Relaxed structures from a DFT study of a free-standing (-101) film of 8 cation layers cut from monoclinic (P21/c) Hf0.5Zr0.5O2; Hf and Zr in alternate planes, with 3 NH3 taken up on each face per 35 Å² cell

They can include metastable forms, forms that only their symmetry keeps from distorting, and reference structures, such as a clean host or a free molecule. Many lattices were held, and may come from another functional. Learned potentials proposed many of the starting structures, and made any amorphous part.

A film (18 H, 8 Hf, 6 N, 32 O and 8 Zr atoms), relaxed in r2SCAN+rVV10:
72
Lattice="5.2088 0 0 0 6.7262 0 0 0 37" pbc="T T F"
H 2.51 1.137 6.991
H 2.176 6.459 7.724
N 2.298 0.727 7.894
H 3.156 0.807 8.454
H 0.514 0.87 8.768
H 3.877 3.886 9.097
O 4.955 0.723 9.353
H 4.293 5.5 9.358
H 0.995 3.114 9.553
N 3.876 4.65 9.765
H 2.911 4.897 9.996
N 1.041 2.993 10.56
H 2.031 2.967 10.8
Hf 0.125 1.046 11.331
O 1.224 5.914 11.435
O 3.948 6.309 11.799
Zr 5.015 4.477 11.856
O 4.078 2.517 12.114
O 1.594 1.362 12.716
Zr 2.376 6.132 13.185
O 1.308 4.114 13.365
O 3.855 4.548 13.675
Hf 2.812 2.63 13.786
O 3.525 0.741 14.331
O 0.881 6.275 14.648
Hf 0.217 4.368 15.256
O 1.276 2.403 15.377
O 3.951 2.862 15.631
Zr 4.996 0.876 15.767
O 4.301 5.658 16.384
O 1.708 4.567 16.631
Zr 2.391 2.615 17.23
O 1.346 0.629 17.381
O 3.874 1.099 17.622
Hf 2.818 5.863 17.776
O 3.463 3.93 18.395
O 0.858 2.798 18.588
Hf 0.213 0.865 19.208
O 1.27 5.63 19.361
O 3.95 6.1 19.603
Zr 4.995 4.113 19.753
O 4.314 2.162 20.354
O 1.697 1.071 20.599
Zr 2.391 5.853 21.218
O 1.347 3.867 21.353
O 3.88 4.325 21.606
Hf 2.821 2.361 21.727
O 3.483 0.454 22.338
O 0.916 5.989 22.648
Hf 0.207 4.099 23.198
O 1.25 2.181 23.308
O 3.912 2.617 23.618
Zr 4.981 0.598 23.797
O 4.202 5.367 24.271
O 1.478 4.214 24.866
Zr 2.411 2.254 25.127
O 1.345 0.42 25.183
O 3.828 0.817 25.549
Hf 2.732 5.685 25.654
H 4.634 3.76 26.19
N 3.643 3.737 26.428
H 0.305 1.828 26.987
N 1.269 2.077 27.218
H 3.595 3.614 27.435
H 1.688 1.228 27.624
O 2.354 6.011 27.632
H 1.268 2.839 27.888
H 3.119 5.86 28.22
H 0.555 5.92 28.545
N 4.907 5.999 29.106
H 4.784 0.266 29.278
H 5.12 5.588 30.009

A film (18 H, 8 Hf, 6 N, 32 O and 8 Zr atoms), relaxed in r2SCAN+rVV10:
72
Lattice="5.2088 0 0 0 6.7262 0 0 0 36.7" pbc="T T F"
H 2.523 1.111 7.006
H 2.189 6.434 7.74
N 2.31 0.702 7.91
H 3.166 0.784 8.471
H 0.524 0.847 8.786
H 3.885 3.869 9.119
O 4.968 0.7 9.375
H 4.304 5.482 9.382
H 1.008 3.095 9.57
N 3.888 4.632 9.789
H 2.924 4.88 10.024
N 1.057 2.972 10.577
H 2.047 2.948 10.814
Hf 0.145 1.024 11.351
O 1.243 5.892 11.454
O 3.969 6.289 11.822
Zr 5.035 4.456 11.876
O 4.1 2.495 12.136
O 1.616 1.34 12.734
Zr 2.397 6.109 13.206
O 1.329 4.092 13.384
O 3.876 4.526 13.695
Hf 2.832 2.608 13.805
O 3.542 0.719 14.355
O 0.899 6.253 14.664
Hf 0.238 4.346 15.275
O 1.296 2.381 15.396
O 3.972 2.84 15.65
Zr 5.019 0.855 15.786
O 4.325 5.634 16.406
O 1.733 4.544 16.645
Zr 2.414 2.592 17.249
O 1.369 0.606 17.397
O 3.896 1.076 17.641
Hf 2.839 5.84 17.792
O 3.48 3.905 18.418
O 0.874 2.775 18.599
Hf 0.235 0.84 19.224
O 1.291 5.605 19.376
O 3.973 6.075 19.62
Zr 5.019 4.087 19.769
O 4.34 2.136 20.375
O 1.724 1.048 20.607
Zr 2.415 5.826 21.229
O 1.37 3.842 21.365
O 3.901 4.299 21.623
Hf 2.842 2.335 21.742
O 3.497 0.427 22.357
O 0.928 5.966 22.65
Hf 0.228 4.076 23.211
O 1.27 2.16 23.32
O 3.935 2.588 23.634
Zr 5.001 0.568 23.812
O 4.229 5.341 24.29
O 1.509 4.197 24.875
Zr 2.432 2.224 25.134
O 1.372 0.39 25.18
O 3.848 0.785 25.572
Hf 2.754 5.658 25.679
H 4.652 3.718 26.208
N 3.66 3.699 26.437
H 0.324 1.773 26.999
N 1.28 2.06 27.219
H 3.599 3.574 27.442
H 1.729 1.234 27.639
O 2.41 5.986 27.662
H 1.258 2.834 27.876
H 1.542 5.799 28.077
H 4.139 5.808 28.573
N 5.052 5.718 29.039
H 5.16 6.55 29.612
H 4.963 4.948 29.694

A film (18 H, 8 Hf, 6 N, 32 O and 8 Zr atoms), relaxed in r2SCAN+rVV10:
72
Lattice="5.2088 0 0 0 6.7262 0 0 0 36.7" pbc="T T F"
H 2.36 1.826 7.014
H 2.557 0.223 7.055
N 2.45 1.039 7.649
H 1.539 0.937 8.114
H 4.149 0.938 8.604
H 3.865 3.902 8.8
O 5.015 0.743 9.018
H 4.335 5.502 9.041
H 0.99 3.162 9.24
N 3.885 4.675 9.458
H 2.928 4.961 9.676
N 1.051 3.035 10.245
H 2.043 3.015 10.474
Hf 0.144 1.076 11.002
O 1.238 5.948 11.108
Zr 5.031 4.509 11.545
O 3.97 6.343 11.499
O 4.103 2.537 11.8
O 1.616 1.392 12.394
Zr 2.391 6.165 12.868
O 1.325 4.146 13.047
O 3.869 4.573 13.36
Hf 2.827 2.657 13.47
O 3.53 0.769 14.028
O 0.889 6.306 14.326
Hf 0.232 4.399 14.939
O 1.291 2.434 15.058
O 3.967 2.892 15.317
Zr 5.013 0.907 15.453
O 4.321 5.686 16.073
O 1.728 4.598 16.31
Zr 2.408 2.647 16.913
O 1.362 0.66 17.063
O 3.889 1.129 17.307
Hf 2.833 5.894 17.458
O 3.474 3.959 18.081
O 0.87 2.828 18.266
Hf 0.228 0.894 18.891
O 1.285 5.658 19.042
O 3.966 6.128 19.286
Zr 5.011 4.141 19.434
O 4.33 2.19 20.038
O 1.713 1.099 20.278
Zr 2.406 5.879 20.897
O 1.361 3.894 21.034
O 3.893 4.352 21.288
Hf 2.835 2.388 21.41
O 3.495 0.48 22.02
O 0.928 6.017 22.327
Hf 0.22 4.127 22.879
O 1.264 2.208 22.989
O 3.926 2.643 23.3
Zr 4.994 0.625 23.479
O 4.216 5.394 23.953
O 1.492 4.24 24.546
Zr 2.423 2.28 24.809
O 1.359 0.446 24.863
O 3.841 0.844 25.231
Hf 2.744 5.711 25.334
H 4.645 3.787 25.871
N 3.655 3.764 26.109
H 0.312 1.857 26.661
N 1.275 2.107 26.895
H 3.607 3.642 27.117
H 1.693 1.258 27.303
O 2.358 6.037 27.31
H 1.272 2.87 27.563
H 3.123 5.892 27.9
H 0.557 5.961 28.217
N 4.91 6.045 28.779
H 4.787 0.314 28.942
H 5.126 5.643 29.686

A film (18 H, 8 Hf, 6 N, 32 O and 8 Zr atoms), relaxed in r2SCAN+rVV10:
72
Lattice="5.2088 0 0 0 6.7262 0 0 0 36.3" pbc="T T F"
H 0.311 4.037 7.014
H 1.589 4.82 7.632
N 0.631 4.549 7.83
H 5.167 1.312 8.232
H 5.144 6.388 8.508
H 0.681 3.885 8.632
H 3.84 0.595 8.888
N 4.857 0.584 8.867
H 3.696 4.147 9.024
N 3.261 4.182 9.941
H 2.583 3.412 10.017
H 2.684 5.026 10.029
O 0.631 2.939 10.187
Hf 0.245 1.104 11.105
O 1.274 5.88 11.065
Zr 5.081 4.382 11.504
O 4.038 6.339 11.45
O 4.35 2.391 12.17
O 1.802 1.354 12.307
Zr 2.469 6.101 12.855
O 1.383 4.105 13.032
O 3.9 4.554 13.342
Hf 2.852 2.628 13.536
O 3.44 0.676 14.165
O 0.844 6.291 14.222
Hf 0.26 4.375 14.913
O 1.296 2.401 15.048
O 4.001 2.866 15.327
Zr 5.038 0.862 15.44
O 4.424 5.631 16.13
O 1.82 4.581 16.219
Zr 2.433 2.612 16.902
O 1.393 0.631 17.034
O 3.907 1.096 17.302
Hf 2.857 5.866 17.434
O 3.438 3.918 18.117
O 0.833 2.816 18.181
Hf 0.252 0.869 18.864
O 1.303 5.638 18.996
O 3.997 6.103 19.265
Zr 5.037 4.122 19.396
O 4.424 2.154 20.079
O 1.818 1.103 20.17
Zr 2.433 5.871 20.858
O 1.396 3.868 20.971
O 3.9 4.333 21.251
Hf 2.864 2.359 21.386
O 3.45 0.442 22.075
O 0.835 6.057 22.133
Hf 0.247 4.106 22.763
O 1.296 2.179 22.956
O 3.987 2.629 23.266
Zr 5.073 0.632 23.443
O 4.407 5.38 23.993
O 1.744 4.342 24.129
O 1.434 0.394 24.847
Zr 2.476 2.352 24.795
O 3.878 0.854 25.233
Hf 2.849 5.63 25.194
O 3.236 3.795 26.111
H 0.08 1.707 26.269
H 5.189 3.32 26.282
N 0.658 2.551 26.358
H 1.091 2.585 27.275
H 1.235 6.142 27.409
N 2.252 6.151 27.432
H 3.286 2.85 27.667
H 2.54 0.347 27.791
H 2.56 5.424 28.067
N 3.237 2.186 28.469
H 4.195 1.914 28.665
H 2.92 2.7 29.286

A film (18 H, 8 Hf, 6 N, 32 O and 8 Zr atoms), relaxed in r2SCAN+rVV10:
72
Lattice="5.2088 0 0 0 6.7262 0 0 0 36.6" pbc="T T F"
H 3.493 2.902 7.009
N 3.323 2.485 7.918
H 2.332 2.271 7.952
H 4.442 1.039 8.646
H 3.479 3.219 8.629
H 0.72 0.306 8.692
N 5.049 0.401 9.191
H 4.624 6.194 9.234
H 0.657 3.184 9.467
O 3.829 4.401 10.02
H 3.079 4.995 10.177
N 0.949 2.913 10.402
H 1.958 3.056 10.446
Hf 0.217 1.043 11.396
O 1.262 5.884 11.4
Zr 5.006 4.46 11.773
O 3.997 6.36 11.8
O 4.234 2.448 12.249
O 1.702 1.349 12.663
Zr 2.428 6.09 13.179
O 1.37 4.091 13.337
O 3.898 4.548 13.634
Hf 2.855 2.626 13.791
O 3.492 0.699 14.396
O 0.871 6.274 14.568
Hf 0.262 4.355 15.21
O 1.302 2.387 15.346
O 3.993 2.859 15.606
Zr 5.032 0.86 15.744
O 4.388 5.628 16.398
O 1.792 4.563 16.545
Zr 2.427 2.601 17.196
O 1.39 0.618 17.337
O 3.907 1.089 17.597
Hf 2.854 5.853 17.735
O 3.451 3.908 18.401
O 0.842 2.798 18.494
Hf 0.251 0.856 19.168
O 1.299 5.624 19.302
O 3.992 6.091 19.563
Zr 5.033 4.108 19.697
O 4.413 2.141 20.375
O 1.808 1.087 20.481
Zr 2.428 5.858 21.163
O 1.392 3.854 21.277
O 3.897 4.32 21.552
Hf 2.86 2.346 21.69
O 3.45 0.43 22.376
O 0.835 6.042 22.443
Hf 0.242 4.092 23.068
O 1.29 2.164 23.262
O 3.98 2.616 23.57
Zr 5.067 0.618 23.75
O 4.397 5.366 24.294
O 1.734 4.327 24.44
Zr 2.469 2.338 25.099
O 1.427 0.379 25.154
O 3.872 0.84 25.537
Hf 2.843 5.615 25.499
O 3.233 3.779 26.416
H 0.077 1.688 26.576
H 5.184 3.302 26.592
N 0.653 2.532 26.667
H 1.088 2.565 27.584
H 1.241 6.117 27.727
N 2.257 6.133 27.74
H 3.281 2.834 27.973
H 2.543 0.329 28.098
H 2.576 5.405 28.37
N 3.233 2.171 28.776
H 4.191 1.902 28.974
H 2.912 2.685 29.591

A film (18 H, 8 Hf, 6 N, 32 O and 8 Zr atoms), relaxed in r2SCAN+rVV10:
72
Lattice="5.2088 0 0 0 6.7262 0 0 0 36.9" pbc="T T F"
H 3.428 2.891 7.015
N 3.281 2.483 7.932
H 2.291 2.267 7.993
H 4.417 1.046 8.649
H 3.451 3.223 8.632
H 0.699 0.32 8.683
N 5.032 0.411 9.188
H 4.61 6.203 9.232
H 0.641 3.197 9.467
O 3.816 4.412 10.017
H 3.066 5.007 10.173
N 0.933 2.923 10.401
H 1.943 3.068 10.444
Hf 0.203 1.053 11.394
O 1.248 5.894 11.398
Zr 4.99 4.47 11.77
O 3.983 6.371 11.796
O 4.218 2.459 12.243
O 1.686 1.359 12.665
Zr 2.415 6.1 13.176
O 1.357 4.1 13.335
O 3.886 4.559 13.632
Hf 2.844 2.636 13.79
O 3.484 0.71 14.391
O 0.865 6.283 14.57
Hf 0.253 4.365 15.209
O 1.294 2.397 15.348
O 3.984 2.869 15.604
Zr 5.022 0.87 15.742
O 4.374 5.64 16.391
O 1.777 4.573 16.551
Zr 2.42 2.612 17.198
O 1.381 0.627 17.342
O 3.9 1.099 17.594
Hf 2.849 5.862 17.735
O 3.456 3.921 18.393
O 0.851 2.806 18.512
Hf 0.246 0.866 19.17
O 1.296 5.629 19.311
O 3.985 6.102 19.563
Zr 5.025 4.116 19.707
O 4.385 2.156 20.355
O 1.772 1.089 20.513
Zr 2.42 5.859 21.163
O 1.383 3.86 21.3
O 3.901 4.331 21.557
Hf 2.86 2.364 21.696
O 3.471 0.445 22.336
O 0.88 6.019 22.511
Hf 0.243 4.094 23.114
O 1.285 2.171 23.272
O 3.964 2.629 23.569
Zr 5.024 0.63 23.728
O 4.299 5.37 24.244
O 1.621 4.272 24.657
O 1.383 0.36 25.107
Zr 2.39 2.261 25.135
O 3.856 0.837 25.505
Hf 2.812 5.678 25.511
H 4.55 3.662 26.459
N 3.541 3.807 26.504
H 0.465 1.725 26.731
O 1.214 2.319 26.888
H 3.249 3.533 27.438
H 2.008 0.528 27.669
N 2.43 6.319 27.715
H 3.303 6.41 28.224
H 0.844 3.511 28.27
H 1.812 5.685 28.253
H 4.89 4.472 28.895
N 0.669 4.254 28.966
H 0.807 3.848 29.885
